Relaxed structures: bilayer AlSiSe3

The layers stand free in vacuum.

One layer alone (2 Al, 6 Se and 2 Si atoms), relaxed in r2SCAN+rVV10:
10
Lattice="6.2763 0 0 -3.1381 5.4354 0 0 0 25.92" pbc="T T F"
Se 2.224 0 14.676
Se -1.112 1.926 14.676
Se 2.026 3.509 14.676
Si 0 0 15.191
Al 3.138 1.812 16.309
Al 0 3.624 16.309
Si 0 0 17.426
Se 4.052 0 17.942
Se 1.112 1.926 17.942
Se -2.026 3.509 17.942
